Relaxed structures from a DFT study of Se on Si's site at the coherent twin boundary on (111) in SiC (F-43m)

They can include metastable forms and reference structures, such as a clean host or a free molecule. Learned potentials proposed many of the starting structures, and made any amorphous part.

A guest at one site (C168SeSi167), relaxed in r2SCAN:
336
Lattice="9.2414 -5.3355 0 0 10.671 0 0 0 35.2273" pbc="T T T"
C 4.62 -2.664 1.871
C 7.705 -2.667 1.873
C 0.005 0.003 1.871
C 3.087 0.004 1.869
C 6.165 0.001 1.874
C 1.547 2.671 1.869
C 4.628 2.672 1.869
C 7.705 2.669 1.872
C 0.004 5.333 1.871
C 3.084 5.338 1.874
C 6.165 5.338 1.872
C 1.543 8.006 1.873
Si 6.158 -3.553 2.493
Si 1.548 -0.883 2.497
Si 4.623 -0.886 2.502
Si 7.704 -0.89 2.502
Si 0.01 1.782 2.497
Si 3.089 1.783 2.499
Si 6.165 1.78 2.501
Si 1.545 4.446 2.502
Si 4.624 4.449 2.501
Si 7.706 4.449 2.495
Si 0.002 7.109 2.493
Si 3.082 7.116 2.502
C 6.151 -3.552 4.379
C 1.55 -0.883 4.382
C 4.622 -0.887 4.391
C 7.703 -0.892 4.39
C 0.011 1.783 4.382
C 3.09 1.783 4.375
C 6.166 1.779 4.387
C 1.543 4.445 4.391
C 4.624 4.45 4.387
C 7.708 4.45 4.391
C 0 7.102 4.379
C 3.08 7.116 4.39
Si 7.705 -4.425 4.964
Si 3.081 -1.776 5.02
Si 6.16 -1.776 5.016
Si 1.551 0.895 5.039
Si 4.621 0.894 5.019
Si 7.699 0.885 5.019
Si 0.003 3.555 5.02
Si 3.085 3.554 5.019
Si 6.158 3.555 5.013
Si 1.543 6.222 5.016
Si 4.617 6.225 5.019
Si 0.021 8.885 4.964
C 7.578 -4.344 6.831
C 0.028 8.734 6.831
C 3.088 -1.774 6.91
C 6.152 -1.773 6.908
C 1.617 0.933 6.873
C 4.633 0.886 6.908
C 7.695 0.869 6.909
C 6.149 3.549 6.894
C 0.008 3.561 6.91
C 3.084 3.569 6.908
C 1.541 6.213 6.908
C 4.6 6.229 6.909
Si 4.62 -2.667 7.54
Si 7.703 -2.618 7.54
Si 3.066 0.017 7.524
Si 6.155 -0.001 7.538
Si 1.548 2.646 7.524
Si 7.673 2.646 7.545
Si 4.611 2.662 7.528
Si 0.001 5.334 7.54
Si 3.077 5.33 7.538
Si 6.128 5.322 7.545
Si 1.585 7.979 7.54
Se 8.778 5.068 7.71
C 4.619 -2.667 9.438
C 7.702 -2.669 9.436
C 3.085 -0.001 9.431
C 6.161 -0.004 9.436
C 1.542 2.671 9.431
C 4.621 2.668 9.429
C 7.702 2.654 9.442
C 0 5.332 9.438
C 3.078 5.336 9.436
C 6.15 5.343 9.442
C 1.54 8.004 9.436
C 0 0 9.576
Si 3.082 -1.773 10.062
Si 6.156 -1.777 10.064
Si 1.579 0.911 10.066
Si 4.623 0.89 10.057
Si 7.7 0.876 10.068
Si 9.238 3.51 10.113
Si 0.006 3.555 10.062
Si 3.082 3.558 10.057
Si 6.159 3.556 10.06
Si 1.539 6.219 10.064
Si 4.609 6.229 10.068
Si 7.659 6.245 10.113
C 4.621 0.89 11.949
C 3.081 3.556 11.949
C 7.693 -4.442 11.98
C 3.079 -1.778 11.952
C 6.159 -1.78 11.953
C 1.542 0.89 11.957
C 7.701 0.884 11.957
C 0 3.555 11.952
C 6.161 3.557 11.95
C 1.539 6.223 11.953
C 4.617 6.226 11.957
C 0 8.883 11.98
Si 1.545 -0.889 12.587
Si 4.62 -0.888 12.58
Si 7.701 -0.893 12.583
Si 0.003 1.782 12.587
Si 3.084 1.78 12.583
Si 6.16 1.776 12.58
Si 1.542 4.444 12.58
Si 4.619 4.446 12.58
Si 7.695 4.442 12.592
Si -0.001 7.101 12.595
Si 3.077 7.115 12.583
Si 6.15 7.119 12.595
C 1.541 -0.889 14.472
C 4.62 -0.889 14.468
C 7.701 -0.892 14.47
C 0.001 1.778 14.472
C 3.082 1.779 14.47
C 6.161 1.778 14.468
C 1.54 4.445 14.468
C 4.621 4.446 14.468
C 7.7 4.445 14.474
C 0 7.109 14.476
C 3.079 7.114 14.47
C 6.157 7.115 14.476
Si 4.618 -2.666 15.1
Si 7.701 -2.668 15.1
Si 0 0 15.099
Si 3.081 0.001 15.098
Si 6.161 -0.001 15.096
Si 1.542 2.667 15.098
Si 4.622 2.668 15.097
Si 7.7 2.665 15.1
Si 0 5.331 15.1
Si 3.08 5.335 15.096
Si 6.159 5.335 15.1
Si 1.54 8.002 15.1
C 4.62 -2.667 16.985
C 7.701 -2.669 16.985
C 0 0 16.985
C 3.081 0 16.984
C 6.161 -0.001 16.983
C 1.541 2.667 16.984
C 4.622 2.668 16.984
C 7.701 2.667 16.985
C 0 5.333 16.985
C 3.081 5.335 16.983
C 6.161 5.335 16.985
C 1.54 8.003 16.985
Si 7.701 -4.447 17.612
Si 3.08 -1.778 17.613
Si 6.161 -1.779 17.612
Si 1.541 0.889 17.612
Si 4.621 0.889 17.611
Si 7.701 0.888 17.612
Si 0.001 3.556 17.613
Si 3.081 3.557 17.611
Si 6.161 3.556 17.613
Si 1.541 6.224 17.612
Si 4.62 6.225 17.612
Si 0 8.892 17.612
C 7.702 -4.447 19.498
C 3.081 -1.778 19.498
C 6.162 -1.779 19.498
C 1.541 0.889 19.498
C 4.622 0.889 19.497
C 7.702 0.889 19.498
C 0.001 3.556 19.498
C 3.081 3.557 19.497
C 6.162 3.557 19.498
C 1.541 6.224 19.498
C 4.621 6.225 19.498
C 0.001 8.892 19.498
Si 6.162 -3.557 20.125
Si 1.541 -0.889 20.126
Si 4.622 -0.889 20.125
Si 7.702 -0.89 20.126
Si 0.001 1.778 20.126
Si 3.081 1.778 20.125
Si 6.162 1.778 20.126
Si 1.541 4.446 20.125
Si 4.622 4.446 20.126
Si 7.702 4.446 20.126
Si 0.001 7.114 20.125
Si 3.081 7.114 20.126
C 6.162 -3.557 22.011
C 1.541 -0.889 22.011
C 4.622 -0.889 22.011
C 7.703 -0.889 22.011
C 0.001 1.779 22.011
C 3.082 1.779 22.011
C 6.162 1.779 22.011
C 1.542 4.446 22.011
C 4.622 4.446 22.011
C 7.702 4.446 22.011
C 0.001 7.114 22.011
C 3.082 7.114 22.011
Si 4.622 -2.668 22.639
Si 7.703 -2.668 22.639
Si 0.001 0 22.639
Si 3.082 0 22.639
Si 6.162 0 22.639
Si 1.542 2.668 22.639
Si 4.622 2.668 22.639
Si 7.703 2.668 22.639
Si 0.001 5.336 22.639
Si 3.082 5.336 22.639
Si 6.162 5.336 22.639
Si 1.542 8.003 22.639
C 4.623 -2.667 24.524
C 7.703 -2.667 24.524
C 0.002 0 24.524
C 3.082 0 24.524
C 6.163 0 24.524
C 1.542 2.668 24.524
C 4.623 2.668 24.523
C 7.703 2.668 24.524
C 0.002 5.336 24.524
C 3.082 5.336 24.524
C 6.163 5.336 24.524
C 1.542 8.004 24.524
Si 7.703 -4.446 25.156
Si 3.082 -1.778 25.156
Si 6.163 -1.778 25.156
Si 1.542 0.89 25.156
Si 4.623 0.89 25.156
Si 7.703 0.89 25.156
Si 0.002 3.558 25.156
Si 3.082 3.558 25.156
Si 6.163 3.558 25.156
Si 1.542 6.225 25.156
Si 4.623 6.225 25.156
Si 0.002 8.893 25.156
C 7.704 -4.445 27.047
C 3.083 -1.778 27.047
C 6.163 -1.778 27.047
C 1.543 0.89 27.047
C 4.623 0.89 27.047
C 7.704 0.89 27.047
C 0.002 3.558 27.047
C 3.083 3.558 27.047
C 6.163 3.558 27.047
C 1.543 6.226 27.047
C 4.623 6.226 27.047
C 0.002 8.893 27.047
Si 4.623 -2.667 27.673
Si 7.704 -2.667 27.673
Si 0.003 0.001 27.673
Si 3.083 0.001 27.673
Si 6.163 0.001 27.673
Si 1.543 2.669 27.673
Si 4.623 2.669 27.673
Si 7.704 2.669 27.673
Si 0.002 5.336 27.673
Si 3.083 5.336 27.673
Si 6.163 5.336 27.673
Si 1.543 8.004 27.673
C 4.624 -2.667 29.558
C 7.704 -2.667 29.558
C 0.003 0.001 29.558
C 3.083 0.001 29.558
C 6.164 0.001 29.558
C 1.543 2.669 29.558
C 4.624 2.669 29.558
C 7.704 2.669 29.558
C 0.003 5.337 29.558
C 3.083 5.337 29.558
C 6.164 5.337 29.558
C 1.543 8.004 29.558
Si 6.164 -3.556 30.186
Si 1.543 -0.888 30.186
Si 4.624 -0.888 30.186
Si 7.704 -0.888 30.186
Si 0.003 1.78 30.186
Si 3.084 1.78 30.186
Si 6.164 1.78 30.186
Si 1.543 4.447 30.186
Si 4.624 4.448 30.186
Si 7.704 4.448 30.186
Si 0.003 7.115 30.186
Si 3.083 7.115 30.186
C 6.164 -3.556 32.072
C 1.543 -0.888 32.071
C 4.624 -0.888 32.072
C 7.704 -0.888 32.072
C 0.003 1.78 32.071
C 3.084 1.78 32.072
C 6.165 1.78 32.072
C 1.544 4.448 32.072
C 4.624 4.448 32.072
C 7.705 4.448 32.071
C 0.003 7.115 32.072
C 3.084 7.115 32.072
Si 7.705 -4.445 32.699
Si 3.083 -1.777 32.699
Si 6.164 -1.777 32.7
Si 1.544 0.891 32.699
Si 4.625 0.891 32.7
Si 7.704 0.891 32.7
Si 0.003 3.558 32.699
Si 3.084 3.559 32.7
Si 6.165 3.559 32.699
Si 1.544 6.226 32.7
Si 4.624 6.226 32.7
Si 0.004 8.894 32.699
C 7.705 -4.445 34.585
C 3.083 -1.776 34.584
C 6.164 -1.777 34.586
C 1.544 0.891 34.585
C 4.625 0.891 34.585
C 7.705 0.891 34.586
C 0.004 3.558 34.584
C 3.085 3.559 34.585
C 6.166 3.559 34.583
C 1.544 6.226 34.586
C 4.624 6.227 34.586
C 0.004 8.894 34.585
Si 4.623 -2.665 35.212
Si 7.705 -2.666 35.213
Si 0.004 0.002 35.212
Si 3.085 0.002 35.212
Si 6.164 0.001 35.214
Si 1.545 2.67 35.212
Si 4.626 2.67 35.212
Si 7.705 2.67 35.212
Si 0.004 5.335 35.212
Si 3.084 5.337 35.214
Si 6.165 5.337 35.212
Si 1.544 8.005 35.213

A guest at one site (C168SeSi167), relaxed in r2SCAN:
336
Lattice="9.2414 -5.3355 0 0 10.671 0 0 0 35.2273" pbc="T T T"
C 4.616 -2.665 1.869
C 7.699 -2.668 1.871
C 0.001 0 1.877
C 3.083 0.002 1.871
C 6.162 0 1.876
C 1.544 2.668 1.871
C 4.627 2.671 1.869
C 7.703 2.665 1.871
C 0.001 5.33 1.869
C 3.081 5.335 1.876
C 6.16 5.338 1.871
C 1.54 8.001 1.871
Si 6.155 -3.553 2.492
Si 1.547 -0.892 2.496
Si 4.62 -0.888 2.502
Si 7.702 -0.891 2.502
Si 0.001 1.785 2.496
Si 3.088 1.782 2.492
Si 6.163 1.779 2.502
Si 1.541 4.444 2.502
Si 4.623 4.447 2.502
Si 7.697 4.443 2.496
Si 0.001 7.106 2.492
Si 3.08 7.115 2.502
C 6.151 -3.551 4.374
C 1.554 -0.897 4.384
C 4.622 -0.888 4.392
C 7.701 -0.89 4.392
C 0.001 1.794 4.384
C 3.092 1.785 4.374
C 6.163 1.778 4.392
C 1.543 4.446 4.392
C 4.621 4.448 4.392
C 7.689 4.439 4.384
C 0.001 7.101 4.374
C 3.08 7.113 4.392
Si 7.698 -4.444 4.981
Si 3.086 -1.781 5.016
Si 6.16 -1.777 5.015
Si 1.546 0.892 4.981
Si 4.624 0.89 5.015
Si 7.702 0.887 5.015
Si 0.001 3.562 5.016
Si 3.083 3.558 5.015
Si 6.157 3.554 5.016
Si 1.542 6.223 5.015
Si 4.62 6.226 5.015
Si 0.001 8.887 4.981
C 7.549 -4.358 6.881
C 3.078 -1.777 6.912
C 6.152 -1.77 6.906
C 4.634 0.894 6.906
C 7.699 0.876 6.906
C 1.694 0.978 6.881
C 0.001 3.554 6.912
C 3.091 3.566 6.906
C 6.165 3.559 6.912
C 1.544 6.212 6.906
C 4.609 6.229 6.906
C 0.001 8.716 6.881
Se 0.001 0 7.022
Si 4.623 -2.669 7.548
Si 6.162 0 7.543
Si 4.62 2.667 7.548
Si 0.001 5.337 7.548
Si 3.081 5.335 7.543
Si 7.687 -2.625 7.57
Si 3.126 -0.008 7.57
Si 7.672 2.633 7.57
Si 1.556 2.711 7.57
Si 6.117 5.327 7.57
Si 1.571 7.968 7.57
C 4.624 -2.669 9.44
C 7.703 -2.662 9.447
C 3.086 -0.004 9.447
C 6.162 0 9.438
C 1.54 2.674 9.447
C 4.619 2.666 9.44
C 7.696 2.666 9.447
C 0.001 5.339 9.44
C 3.081 5.336 9.438
C 6.157 5.331 9.447
C 1.547 8.002 9.447
C 0.001 0 9.499
Si 7.717 -4.455 10.061
Si 3.084 -1.78 10.075
Si 6.161 -1.778 10.072
Si 1.526 0.88 10.061
Si 4.622 0.889 10.072
Si 7.702 0.889 10.072
Si 0.001 3.56 10.075
Si 3.082 3.558 10.072
Si 6.159 3.555 10.075
Si 1.541 6.224 10.072
Si 4.621 6.225 10.072
Si 0.001 8.91 10.061
C 7.696 -4.443 11.958
C 3.082 -1.779 11.957
C 6.16 -1.778 11.956
C 1.547 0.893 11.958
C 4.623 0.89 11.956
C 7.702 0.888 11.956
C 0.001 3.558 11.957
C 3.083 3.558 11.956
C 6.161 3.557 11.957
C 1.541 6.223 11.956
C 4.62 6.225 11.956
C 0.001 8.885 11.958
Si 6.161 -3.557 12.585
Si 1.538 -0.888 12.581
Si 4.621 -0.889 12.585
Si 7.702 -0.89 12.585
Si 0.001 1.775 12.581
Si 3.082 1.779 12.585
Si 6.163 1.779 12.585
Si 1.541 4.446 12.585
Si 4.622 4.447 12.585
Si 7.705 4.448 12.581
Si 0.001 7.114 12.585
Si 3.081 7.114 12.585
C 6.16 -3.556 14.472
C 1.541 -0.889 14.469
C 4.621 -0.889 14.471
C 7.702 -0.89 14.471
C 0.001 1.779 14.469
C 3.083 1.78 14.472
C 6.162 1.778 14.471
C 1.541 4.446 14.471
C 4.622 4.447 14.471
C 7.702 4.446 14.469
C 0.001 7.112 14.472
C 3.081 7.114 14.471
Si 4.621 -2.667 15.098
Si 7.702 -2.669 15.097
Si 0.001 0 15.096
Si 3.081 0.001 15.097
Si 6.162 0 15.098
Si 1.541 2.667 15.097
Si 4.622 2.668 15.098
Si 7.703 2.668 15.097
Si 0.001 5.335 15.098
Si 3.081 5.335 15.098
Si 6.162 5.336 15.097
Si 1.54 8.003 15.097
C 4.621 -2.667 16.985
C 7.702 -2.668 16.984
C 0.001 0 16.984
C 3.081 0 16.984
C 6.162 0 16.984
C 1.541 2.668 16.984
C 4.622 2.668 16.985
C 7.702 2.668 16.984
C 0.001 5.335 16.985
C 3.081 5.335 16.984
C 6.162 5.336 16.984
C 1.541 8.003 16.984
Si 7.702 -4.446 17.611
Si 3.081 -1.778 17.611
Si 6.162 -1.779 17.611
Si 1.541 0.889 17.611
Si 4.622 0.889 17.611
Si 7.702 0.889 17.611
Si 0.001 3.557 17.611
Si 3.081 3.557 17.611
Si 6.162 3.557 17.611
Si 1.541 6.225 17.611
Si 4.622 6.225 17.611
Si 0.001 8.893 17.611
C 7.702 -4.446 19.498
C 3.081 -1.778 19.498
C 6.162 -1.779 19.498
C 1.541 0.889 19.498
C 4.622 0.889 19.498
C 7.702 0.889 19.498
C 0.001 3.557 19.498
C 3.081 3.557 19.498
C 6.162 3.557 19.498
C 1.541 6.225 19.498
C 4.622 6.225 19.498
C 0.001 8.893 19.498
Si 6.162 -3.557 20.124
Si 1.541 -0.889 20.125
Si 4.622 -0.889 20.124
Si 7.702 -0.889 20.124
Si 0.001 1.778 20.125
Si 3.081 1.778 20.124
Si 6.162 1.778 20.124
Si 1.541 4.446 20.124
Si 4.622 4.446 20.124
Si 7.702 4.446 20.125
Si 0.001 7.114 20.124
Si 3.081 7.114 20.124
C 6.162 -3.557 22.011
C 1.541 -0.889 22.011
C 4.622 -0.889 22.011
C 7.702 -0.889 22.011
C 0.001 1.778 22.011
C 3.081 1.778 22.011
C 6.162 1.778 22.011
C 1.541 4.446 22.011
C 4.622 4.446 22.011
C 7.702 4.446 22.011
C 0.001 7.114 22.011
C 3.081 7.114 22.011
Si 4.622 -2.668 22.638
Si 7.702 -2.668 22.638
Si 0.001 0 22.638
Si 3.081 0 22.638
Si 6.162 0 22.638
Si 1.541 2.668 22.638
Si 4.622 2.668 22.638
Si 7.702 2.668 22.638
Si 0.001 5.335 22.638
Si 3.081 5.335 22.638
Si 6.162 5.335 22.638
Si 1.541 8.003 22.638
C 4.622 -2.668 24.524
C 7.702 -2.668 24.524
C 0.001 0 24.524
C 3.081 0 24.524
C 6.162 0 24.524
C 1.541 2.668 24.524
C 4.622 2.668 24.524
C 7.702 2.668 24.524
C 0.001 5.335 24.524
C 3.081 5.335 24.524
C 6.162 5.335 24.524
C 1.541 8.003 24.524
Si 7.702 -4.446 25.155
Si 3.081 -1.779 25.155
Si 6.162 -1.779 25.155
Si 1.541 0.889 25.155
Si 4.622 0.889 25.155
Si 7.702 0.889 25.155
Si 0.001 3.557 25.155
Si 3.081 3.557 25.155
Si 6.162 3.557 25.155
Si 1.541 6.225 25.155
Si 4.622 6.225 25.155
Si 0.001 8.892 25.155
C 7.702 -4.446 27.047
C 3.081 -1.779 27.047
C 6.162 -1.779 27.047
C 1.541 0.889 27.047
C 4.622 0.889 27.047
C 7.702 0.889 27.047
C 0.001 3.557 27.047
C 3.081 3.557 27.047
C 6.162 3.557 27.047
C 1.541 6.225 27.047
C 4.622 6.225 27.047
C 0.001 8.892 27.047
Si 4.622 -2.668 27.672
Si 7.702 -2.668 27.672
Si 0.001 0 27.672
Si 3.081 0 27.672
Si 6.162 0 27.672
Si 1.541 2.668 27.672
Si 4.622 2.668 27.672
Si 7.702 2.668 27.672
Si 0.001 5.335 27.672
Si 3.081 5.335 27.672
Si 6.162 5.336 27.672
Si 1.541 8.003 27.672
C 4.622 -2.668 29.558
C 7.702 -2.668 29.558
C 0.001 0 29.558
C 3.081 0 29.558
C 6.162 0 29.558
C 1.541 2.668 29.558
C 4.622 2.668 29.558
C 7.702 2.668 29.558
C 0.001 5.335 29.558
C 3.081 5.335 29.558
C 6.162 5.336 29.558
C 1.541 8.003 29.558
Si 6.162 -3.557 30.186
Si 1.541 -0.889 30.185
Si 4.622 -0.889 30.185
Si 7.702 -0.889 30.185
Si 0.001 1.778 30.185
Si 3.081 1.778 30.186
Si 6.162 1.778 30.185
Si 1.541 4.446 30.185
Si 4.622 4.446 30.185
Si 7.702 4.446 30.185
Si 0.001 7.114 30.186
Si 3.081 7.114 30.185
C 6.162 -3.557 32.073
C 1.541 -0.889 32.071
C 4.621 -0.889 32.072
C 7.702 -0.89 32.072
C 0.001 1.778 32.071
C 3.081 1.778 32.073
C 6.162 1.778 32.072
C 1.541 4.446 32.072
C 4.622 4.446 32.072
C 7.702 4.446 32.071
C 0.001 7.114 32.073
C 3.081 7.114 32.072
Si 7.702 -4.446 32.699
Si 3.081 -1.778 32.698
Si 6.162 -1.778 32.699
Si 1.541 0.889 32.699
Si 4.622 0.889 32.699
Si 7.702 0.889 32.699
Si 0.001 3.556 32.698
Si 3.082 3.557 32.699
Si 6.162 3.557 32.698
Si 1.541 6.224 32.699
Si 4.621 6.225 32.699
Si 0.001 8.893 32.699
C 7.702 -4.446 34.586
C 3.08 -1.778 34.584
C 6.161 -1.778 34.586
C 1.541 0.889 34.586
C 4.622 0.89 34.586
C 7.702 0.888 34.586
C 0.001 3.555 34.584
C 3.082 3.557 34.586
C 6.163 3.558 34.584
C 1.541 6.224 34.586
C 4.621 6.225 34.586
C 0.001 8.893 34.586
Si 4.619 -2.666 35.211
Si 7.701 -2.668 35.212
Si 0.001 0 35.214
Si 3.082 0.001 35.211
Si 6.162 0 35.214
Si 1.542 2.668 35.212
Si 4.624 2.669 35.211
Si 7.702 2.667 35.212
Si 0.001 5.333 35.211
Si 3.081 5.335 35.214
Si 6.161 5.336 35.212
Si 1.541 8.002 35.212
